Relaxed structures from a DFT study of Mg on Al's site at the threading screw (c-type) dislocation in AlN (P63mc)

They can include metastable forms and reference structures, such as a clean host or a free molecule. Learned potentials proposed many of the starting structures, and made any amorphous part.

The defect in the dipole's cell (Al335MgN336, charge -1), relaxed in r2SCAN:
672
Lattice="17.0646 -18.8737 2.4891 20.2065 18.8737 -2.4891 0 0 9.9566" pbc="T T T"
N 26.644 11.685 -1.417
N 17.381 11.668 -1.332
N 15.849 14.323 -1.325
N 20.46 11.692 -1.206
N 23.552 11.695 -1.235
N 18.911 14.404 -1.105
N 22.006 14.404 -1.052
Al 14.232 9.886 -1.02
Al 26.671 9.88 -0.873
Al 15.803 7.22 -0.821
Al 17.354 9.882 -0.765
Al 15.799 12.541 -0.83
N 20.448 17.111 -0.803
Al 25.118 7.189 -0.746
Al 20.454 9.888 -0.654
Al 23.561 9.889 -0.69
Al 25.117 12.579 -0.675
Al 17.351 4.503 -0.553
Al 18.903 7.189 -0.645
Al 22.011 7.189 -0.62
Al 18.898 12.587 -0.626
Al 22.006 12.586 -0.575
Al 20.459 4.495 -0.464
Al 23.579 4.489 -0.521
Al 17.334 15.28 -0.528
Al 20.447 15.281 -0.395
Al 18.909 1.808 -0.227
Al 22.027 1.805 -0.219
N 4.911 4.507 -0.107
N 31.192 1.88 -0.011
Al 23.531 -0.882 0.118
Al 1.791 0.886 0.085
Al 4.891 0.884 0.09
Al 35.943 0.883 0.125
N 7.978 4.614 0.099
Al 14.123 -0.921 0.204
Al 32.747 0.924 0.234
N 9.331 2.074 0.174
N 32.837 4.528 0.213
Al 26.57 -0.922 0.305
Al 7.935 0.929 0.252
N 9.597 7.205 0.406
Al 15.773 -3.578 0.499
Al 25.091 -3.592 0.535
Al 6.449 3.597 0.483
N 11.156 9.889 0.549
N 11.069 -4.497 0.604
N 11.157 4.501 0.592
N 29.784 -4.516 0.679
Al 29.667 -1.467 0.698
Al 11.061 1.5 0.675
N 29.716 4.51 0.676
Al 12.669 -3.526 0.828
Al 7.977 6.349 0.811
N 12.709 7.201 0.764
Al 26.603 -6.349 0.901
Al 31.312 3.527 0.895
Al 9.445 3.771 0.885
N 28.189 7.195 0.879
N 14.26 9.893 0.882
Al 28.078 -3.777 0.978
N 12.872 1.959 1.043
N 26.634 9.88 1.026
N 7.978 -4.484 1.058
N 31.496 -1.945 1.068
N 26.619 4.486 1.115
N 14.282 4.551 1.101
N 15.818 7.207 1.08
N 25.083 7.189 1.15
N 17.364 9.894 1.134
N 15.813 12.588 1.066
Al 11.133 -6.283 1.181
N 9.56 -1.737 1.224
N 28.218 1.723 1.248
Al 11.117 6.303 1.171
N 20.452 9.894 1.247
N 23.542 9.897 1.21
N 25.091 12.598 1.227
Al 9.574 -8.989 1.32
Al 29.744 -6.301 1.275
N 4.9 -4.474 1.346
N 17.347 4.471 1.347
Al 29.78 6.278 1.279
N 18.903 7.18 1.255
N 21.995 7.184 1.281
Al 12.673 8.997 1.322
N 18.907 12.606 1.274
N 21.999 12.603 1.325
N 20.445 4.471 1.438
N 23.543 4.476 1.382
N 17.357 15.314 1.367
Al 9.564 -3.618 1.514
N 6.426 -1.773 1.529
Al 28.211 3.589 1.541
Al 28.222 8.98 1.466
Al 14.225 11.687 1.475
N 20.451 15.306 1.503
Al 8.016 -6.3 1.553
Al 31.335 -3.654 1.603
N 34.401 -1.743 1.612
N 15.771 1.747 1.584
N 25.07 1.775 1.566
Al 12.704 3.68 1.562
Al 14.237 6.343 1.579
Al 26.665 6.29 1.633
Al 15.788 9.005 1.623
N 3.346 -1.767 1.667
N 18.882 1.767 1.674
N 21.989 1.769 1.683
Al 25.106 8.982 1.717
Al 17.342 11.685 1.747
Al 26.652 11.651 1.666
Al 15.779 14.375 1.732
Al 17.337 6.295 1.816
Al 18.896 8.987 1.801
Al 22.002 8.988 1.835
Al 23.553 11.684 1.842
Al 6.466 -3.608 1.917
Al 15.775 3.606 1.919
Al 20.448 6.29 1.914
Al 23.557 6.291 1.86
Al 20.446 11.687 1.87
N 17.305 -0.93 1.996
N 20.426 -0.925 1.987
N 23.527 -0.932 2.023
N 1.791 0.928 1.986
N 4.896 0.932 1.996
N 35.939 0.937 2.022
Al 25.114 3.605 1.958
Al 18.882 14.387 1.971
Al 21.997 14.381 2.025
Al 3.354 -3.599 2.074
N 14.098 -0.975 2.124
N 7.941 0.942 2.117
Al 18.888 3.599 2.078
Al 22.001 3.598 2.091
Al 7.878 -0.885 2.226
N 26.567 -0.94 2.171
Al 32.756 -0.934 2.21
Al 10.669 -0.718 2.205
Al 14.139 0.946 2.192
N 32.731 0.99 2.162
N 18.865 -14.374 2.33
N 18.874 -3.61 2.265
N 21.988 -3.613 2.286
Al 4.887 -0.91 2.336
Al 29.316 0.736 2.27
Al 17.32 0.91 2.341
Al 26.541 0.889 2.253
Al 20.434 17.074 2.271
N 15.743 -14.37 2.42
N 20.431 -6.294 2.445
N 15.755 -3.616 2.394
N 25.102 -3.623 2.441
Al 1.79 -0.907 2.372
Al 35.942 -0.905 2.362
Al 20.437 0.91 2.373
Al 23.538 0.91 2.361
N 10.969 0.999 2.435
N 6.469 3.622 2.389
N 17.315 -11.685 2.515
N 20.425 -11.678 2.487
N 18.875 -8.987 2.523
N 17.321 -6.296 2.496
N 23.546 -6.303 2.545
N 29.589 -0.979 2.456
N 23.521 -11.647 2.609
N 15.769 -8.996 2.635
N 21.981 -8.978 2.558
N 14.204 -11.666 2.692
N 25.1 -8.996 2.742
N 14.21 -6.335 2.695
N 12.64 -3.678 2.733
Al 15.746 -1.767 2.733
Al 18.874 -1.78 2.671
Al 21.983 -1.781 2.689
Al 3.343 1.782 2.673
N 9.55 3.696 2.744
N 8.023 6.326 2.711
N 26.65 -6.325 2.801
N 28.188 -3.69 2.841
Al 25.068 -1.783 2.817
Al 6.428 1.786 2.776
Al 34.369 1.767 2.772
N 31.281 3.685 2.803
Al 17.31 -15.295 2.871
Al 20.415 -15.295 2.855
N 12.644 -8.986 2.888
Al 20.433 -4.476 2.92
Al 14.203 -15.296 3.036
Al 18.873 -12.597 3.033
N 11.077 -11.67 2.994
Al 17.332 -4.477 2.972
Al 23.537 -4.482 3.009
Al 9.489 1.851 3.049
Al 4.902 4.486 2.969
Al 15.771 -12.596 3.133
Al 21.968 -12.586 3.082
Al 17.333 -9.897 3.147
Al 20.427 -9.886 3.111
Al 18.884 -7.183 3.075
Al 21.979 -7.175 3.105
N 11.085 -6.298 3.083
Al 28.155 -1.833 3.127
N 11.158 6.277 3.071
Al 23.514 -9.869 3.229
N 9.534 -8.985 3.218
Al 15.793 -7.202 3.197
N 29.783 -6.284 3.175
Al 14.245 -4.535 3.18
Al 7.973 4.524 3.23
Al 32.884 4.535 3.247
N 29.734 6.305 3.182
N 12.71 8.971 3.222
Al 14.231 -9.887 3.327
Al 25.073 -7.196 3.288
Al 26.608 -4.515 3.306
Al 12.728 -1.956 3.319
Al 12.67 -12.579 3.377
N 9.423 -3.722 3.384
Al 31.352 1.96 3.394
N 28.062 3.724 3.425
N 28.191 8.994 3.366
N 14.267 11.671 3.373
Al 26.634 -9.876 3.48
Al 12.68 -7.199 3.48
N 7.956 -6.327 3.453
N 31.327 -3.541 3.509
N 12.671 3.524 3.46
N 14.25 6.272 3.473
N 26.606 6.335 3.535
Al 9.565 7.195 3.477
N 15.81 8.975 3.521
Al 11.122 -9.895 3.624
Al 28.191 -7.185 3.591
N 25.08 8.999 3.618
Al 11.125 9.892 3.629
N 17.374 11.672 3.643
N 26.635 11.674 3.567
N 15.851 14.358 3.615
Al 11.102 -4.511 3.669
Al 11.073 4.497 3.689
Al 29.736 4.502 3.736
N 17.35 6.268 3.715
N 18.909 8.973 3.7
N 21.998 8.985 3.736
N 23.548 11.701 3.742
Al 9.567 -7.207 3.839
Al 29.721 -4.489 3.767
N 6.427 -3.575 3.826
N 10.963 -1.373 3.801
N 15.788 3.563 3.81
N 20.446 6.272 3.814
N 23.534 6.28 3.763
N 20.458 11.692 3.771
N 29.595 1.377 3.89
N 25.069 3.578 3.87
Al 12.663 7.192 3.853
Al 28.215 7.202 3.947
N 18.913 14.399 3.873
N 22.009 14.407 3.927
N 3.338 -3.57 3.974
N 18.887 3.572 3.976
N 21.982 3.572 3.991
Al 14.228 9.885 3.961
N 7.901 -0.868 4.073
N 32.813 -0.839 4.124
N 14.13 0.867 4.106
N 26.532 0.861 4.106
Al 26.662 9.877 4.109
Al 15.797 12.566 4.135
Al 7.965 -4.594 4.173
Al 9.285 -2.054 4.208
N 4.877 -0.876 4.235
N 17.312 0.877 4.233
Al 14.201 4.489 4.154
Al 26.612 4.588 4.232
Al 15.778 7.191 4.157
Al 25.092 7.218 4.233
Al 17.343 9.879 4.21
N 20.462 17.11 4.172
N 1.79 -0.876 4.271
N 35.955 -0.868 4.256
N 20.427 0.879 4.271
N 23.515 0.875 4.26
Al 12.47 1.769 4.266
Al 27.914 2.051 4.251
Al 18.889 7.186 4.331
Al 20.447 9.888 4.324
Al 23.552 9.898 4.288
Al 25.116 12.583 4.303
Al 4.897 -4.502 4.424
Al 31.254 -1.827 4.376
Al 17.318 4.493 4.422
Al 21.997 7.194 4.359
Al 18.896 12.583 4.352
Al 22.004 12.589 4.403
Al 20.438 4.496 4.514
Al 23.543 4.501 4.461
Al 17.342 15.275 4.45
N 15.81 -1.822 4.629
N 18.898 -1.81 4.57
N 22.011 -1.811 4.59
N 3.375 1.81 4.574
Al 15.713 1.803 4.604
Al 20.451 15.28 4.581
Al 6.427 -1.808 4.665
N 25.145 -1.815 4.719
Al 34.36 -1.791 4.651
N 6.513 1.809 4.677
Al 18.868 1.806 4.744
Al 25.071 1.806 4.702
N 34.441 1.836 4.669
N 17.309 -15.258 4.771
N 20.423 -15.261 4.755
N 20.447 -4.497 4.821
Al 3.339 -1.806 4.751
Al 21.982 1.806 4.765
N 14.191 -15.251 4.932
N 18.876 -12.577 4.933
N 17.336 -4.504 4.872
N 23.57 -4.502 4.913
N 9.694 1.856 4.906
N 4.936 4.498 4.871
N 15.761 -12.571 5.033
N 21.985 -12.57 4.984
N 17.331 -9.894 5.046
N 20.437 -9.882 5.012
N 18.888 -7.193 4.976
N 21.999 -7.186 5.006
N 28.348 -1.829 5.009
N 23.544 -9.875 5.128
N 15.791 -7.223 5.096
N 14.27 -4.611 5.076
Al 17.354 -0.882 5.069
Al 20.452 -0.883 5.065
Al 23.566 -0.88 5.108
Al 1.811 0.887 5.064
Al 4.928 0.881 5.079
Al 35.983 0.889 5.095
N 8.055 4.514 5.12
N 32.911 4.628 5.143
Al 17.297 -17.091 5.173
N 14.212 -9.872 5.225
N 25.112 -7.202 5.185
N 26.687 -4.517 5.195
N 12.915 -2.071 5.152
Al 14.311 -0.926 5.23
Al 26.747 -0.914 5.232
Al 8.123 0.923 5.182
N 31.544 2.091 5.226
N 12.651 -12.531 5.268
Al 18.896 -3.577 5.345
Al 32.941 0.941 5.287
Al 18.868 -14.395 5.408
N 26.669 -9.889 5.379
N 12.651 -7.201 5.382
Al 22.001 -3.577 5.363
N 9.61 7.192 5.375
Al 15.764 -14.396 5.499
N 11.091 -9.883 5.525
N 28.237 -7.203 5.489
Al 20.44 -6.275 5.524
Al 15.797 -3.594 5.46
Al 25.107 -3.577 5.533
Al 6.474 3.58 5.477
N 11.158 9.88 5.528
Al 17.33 -11.697 5.592
Al 20.424 -11.687 5.565
Al 18.885 -8.985 5.6
Al 21.979 -8.974 5.639
Al 17.345 -6.284 5.571
Al 23.543 -6.276 5.626
N 11.09 -4.498 5.569
N 11.178 4.498 5.583
N 29.723 4.503 5.642
Al 23.512 -11.669 5.696
Al 15.797 -9.001 5.714
N 9.539 -7.196 5.739
N 29.814 -4.507 5.658
Al 11.185 -1.498 5.652
N 12.706 7.188 5.75
Al 14.233 -11.673 5.764
Al 25.083 -8.985 5.82
Al 14.27 -6.346 5.787
Al 29.789 1.593 5.775
Al 9.578 3.528 5.806
Al 8.017 6.294 5.782
N 28.185 7.213 5.849
Al 26.645 -6.29 5.872
Al 12.802 -3.768 5.862
Al 28.214 -3.527 5.881
Al 31.447 3.781 5.941
N 14.262 9.878 5.859
Al 12.679 -8.994 5.965
N 9.375 -1.957 6.021
N 14.269 4.484 6.037
N 26.643 9.904 6.008
N 15.845 12.544 6.035
Al 11.122 -11.681 6.08
Al 11.13 -6.3 6.147
N 7.966 -4.548 6.078
N 27.94 1.996 6.055
N 26.593 4.573 6.137
N 15.812 7.185 6.052
N 25.074 7.22 6.133
N 17.37 9.873 6.109
N 31.425 -1.809 6.235
N 12.686 1.738 6.203
Al 11.115 6.283 6.161
Al 29.775 6.298 6.246
N 18.905 7.175 6.232
N 20.455 9.892 6.226
N 23.543 9.909 6.189
N 25.104 12.61 6.203
Al 9.574 -8.992 6.295
Al 29.742 -6.279 6.263
N 4.9 -4.467 6.324
N 17.347 4.474 6.325
N 21.995 7.186 6.26
Al 12.676 8.987 6.3
N 18.918 12.596 6.254
N 22.006 12.606 6.303
N 20.447 4.471 6.416
N 23.538 4.477 6.36
Al 28.228 8.997 6.445
Al 14.238 11.674 6.442
N 17.383 15.298 6.358
Al 9.543 -3.677 6.54
N 15.819 1.775 6.508
Al 12.682 3.62 6.493
Al 14.232 6.3 6.532
N 20.469 15.305 6.48
Al 8.01 -6.339 6.555
Al 31.334 -3.627 6.569
N 34.446 -1.765 6.55
N 6.475 -1.744 6.561
N 18.898 1.77 6.646
N 25.096 1.751 6.598
Al 28.164 3.693 6.614
Al 26.653 6.349 6.639
Al 15.789 8.988 6.596
Al 26.675 11.687 6.644
N 3.363 -1.763 6.652
N 22 1.767 6.667
Al 25.108 9.007 6.701
Al 17.36 11.658 6.724
Al 15.836 14.302 6.729
Al 17.338 6.294 6.793
Al 23.558 6.295 6.84
Al 18.901 8.979 6.779
Al 22.006 8.99 6.813
Al 20.456 11.684 6.849
Al 23.564 11.694 6.82
Al 6.472 -3.603 6.896
Mg 29.857 -0.809 6.896
Al 15.781 3.61 6.896
Al 25.114 3.606 6.939
Al 20.451 6.289 6.893
Al 18.906 14.378 6.95
N 17.35 -0.929 6.974
N 20.453 -0.925 6.966
N 23.572 -0.933 7.003
N 1.817 0.929 6.964
N 4.94 0.933 6.974
N 35.981 0.938 6.999
Al 22.014 14.383 7.003
N 17.325 -17.057 7.072
Al 3.358 -3.595 7.056
N 26.771 -0.973 7.145
N 14.305 -0.94 7.095
N 32.925 0.941 7.141
N 8.148 0.978 7.102
Al 18.893 3.601 7.053
Al 22.005 3.598 7.073
N 18.89 -3.611 7.245
Al 8.107 -0.944 7.169
Al 32.91 -0.906 7.215
Al 11.576 0.72 7.183
Al 14.367 0.887 7.205
Al 26.731 0.949 7.223
N 18.88 -14.374 7.309
N 22.003 -3.614 7.263
Al 4.925 -0.907 7.318
Al 35.967 -0.905 7.34
Al 17.358 0.912 7.315
Al 23.565 0.908 7.349
Al 20.462 17.072 7.252
N 15.768 -14.36 7.398
N 20.44 -6.297 7.424
N 15.778 -3.619 7.367
N 25.121 -3.62 7.427
N 11.277 -0.997 7.413
Al 1.806 -0.906 7.351
Al 20.453 0.91 7.352
N 6.491 3.618 7.372
N 17.326 -11.68 7.493
N 20.437 -11.682 7.466
N 18.882 -8.989 7.501
N 21.991 -8.986 7.538
N 17.331 -6.299 7.472
N 23.554 -6.301 7.526
N 29.8 1.106 7.549
N 23.546 -11.678 7.592
N 15.778 -8.986 7.614
Al 3.369 1.782 7.648
N 14.226 -11.635 7.664
N 25.105 -9.005 7.716
N 14.227 -6.321 7.688
N 12.697 -3.694 7.722
Al 18.902 -1.78 7.652
Al 22.01 -1.782 7.665
Al 6.5 1.768 7.711
N 9.607 3.679 7.712
N 8.036 6.335 7.674
Al 20.432 -15.296 7.832
N 26.661 -6.342 7.762
N 28.232 -3.689 7.783
Al 15.818 -1.784 7.754
Al 25.142 -1.763 7.756
Al 34.432 1.779 7.791
N 31.35 3.712 7.794
Al 17.326 -15.293 7.851
N 12.648 -8.976 7.865
Al 17.346 -4.482 7.947
Al 20.445 -4.478 7.899
Al 14.228 -15.275 8
Al 18.882 -12.597 8.012
N 11.088 -11.658 7.983
N 11.09 -6.273 8.048
Al 23.548 -4.477 7.993
Al 12.757 -1.849 8.027
Al 4.914 4.478 7.95
Al 15.782 -12.585 8.108
Al 21.98 -12.596 8.064
Al 17.339 -9.894 8.126
Al 20.433 -9.89 8.09
Al 18.89 -7.184 8.054
Al 21.986 -7.18 8.083
Al 31.357 1.831 8.081
N 11.162 6.297 8.063
N 29.741 6.291 8.144
Al 23.526 -9.888 8.204
N 9.539 -8.964 8.196
Al 15.804 -7.196 8.184
N 29.784 -6.304 8.164
Al 14.274 -4.52 8.208
Al 26.633 -4.536 8.235
Al 8.001 4.536 8.159
N 12.713 8.98 8.199
Al 14.242 -9.867 8.307
Al 25.08 -7.203 8.257
Al 9.518 1.957 8.298
Al 32.917 4.524 8.279
N 28.196 8.984 8.345
N 14.271 11.666 8.343
Al 12.711 -12.523 8.365
N 7.997 -6.268 8.45
N 31.44 -3.721 8.438
N 9.575 -3.521 8.438
Al 28.167 -1.976 8.417
N 12.824 3.723 8.363
N 14.291 6.326 8.434
Al 26.636 -9.89 8.455
Al 12.684 -7.188 8.453
N 28.22 3.547 8.497
N 26.646 6.283 8.532
Al 9.566 7.196 8.46
N 15.823 8.991 8.497
Al 11.125 -9.879 8.605
Al 28.191 -7.195 8.573
Al 11.145 4.511 8.649
N 25.094 8.985 8.599
Al 11.124 9.883 8.607
Al 11.174 -4.494 8.667
Al 29.774 -4.501 8.734
Al 29.82 4.494 8.737
N 17.364 6.276 8.696
N 23.55 6.271 8.739
N 18.917 8.973 8.68
N 22.004 8.982 8.714
Al 9.584 -7.186 8.83
N 6.458 -3.559 8.787
N 29.859 -1.324 8.812
N 11.283 1.374 8.781
N 15.821 3.576 8.806
N 25.105 3.565 8.829
N 20.458 6.271 8.793
Al 12.681 7.205 8.82
Al 28.234 7.187 8.937
N 3.359 -3.569 8.954
N 18.911 3.572 8.953
N 22.007 3.572 8.971
Al 8.046 -4.485 9.132
N 8.115 -0.864 9.085
N 32.962 -0.857 9.08
N 14.346 0.869 9.052
N 26.771 0.866 9.128
Al 31.514 -1.984 9.18
Al 9.775 -1.767 9.245
N 1.815 -0.877 9.25
N 4.933 -0.874 9.211
N 35.992 -0.872 9.24
N 17.371 0.878 9.215
N 23.579 0.877 9.241
Al 28.557 1.693 9.156
Al 12.961 2.055 9.188
Al 26.699 4.48 9.19
Al 14.282 4.594 9.153
N 20.461 0.88 9.251
Al 4.928 -4.49 9.4
N 3.347 1.812 9.547
Al 6.532 -1.8 9.582
N 18.871 -1.807 9.553
N 21.983 -1.812 9.563
N 25.069 -1.827 9.65
N 6.436 1.825 9.607
Al 15.82 1.81 9.644
Al 25.199 1.797 9.618
N 20.436 -15.261 9.732
Al 3.375 -1.803 9.721
N 15.733 -1.807 9.656
Al 34.421 -1.798 9.667
N 34.367 1.817 9.694
N 17.324 -15.257 9.751
N 20.433 -4.496 9.799
N 14.214 -15.249 9.903
N 18.879 -12.574 9.912
N 17.312 -4.496 9.85
N 23.547 -4.509 9.892
N 12.553 -1.854 9.884
N 15.766 -12.565 10.009
N 21.988 -12.577 9.963
N 17.324 -9.883 10.026
N 20.433 -9.883 9.991
N 18.876 -7.188 9.955
N 21.987 -7.19 9.983
Al 20.434 -0.883 10.043
N 23.536 -9.884 10.102
N 15.767 -7.193 10.081
N 26.61 -4.629 10.132
N 14.192 -4.512 10.098
Al 17.318 -0.879 10.058
Al 17.322 -17.09 10.155
N 14.211 -9.866 10.206
N 25.086 -7.235 10.157
N 27.929 -2.107 10.222
N 12.669 -12.538 10.263
Al 18.88 -3.575 10.322
Al 21.987 -3.577 10.341
Al 18.877 -14.394 10.386
N 26.665 -9.892 10.358
N 12.638 -7.191 10.352
Al 15.776 -14.389 10.474
Al 20.427 -11.688 10.543
N 11.092 -9.88 10.502
N 28.223 -7.215 10.476
Al 20.431 -6.274 10.502
Al 17.331 -11.69 10.571
Al 18.881 -8.981 10.579
Al 21.975 -8.977 10.614
Al 17.333 -6.275 10.554
Al 23.531 -6.284 10.599
Al 23.516 -11.675 10.666
Al 15.788 -8.983 10.694
N 9.542 -7.189 10.726
Al 14.242 -11.668 10.752
Al 25.071 -9.003 10.797
Al 14.23 -6.292 10.76
Al 12.677 -8.983 10.943
Al 11.126 -11.682 11.052
N 17.297 -17.061 12.056
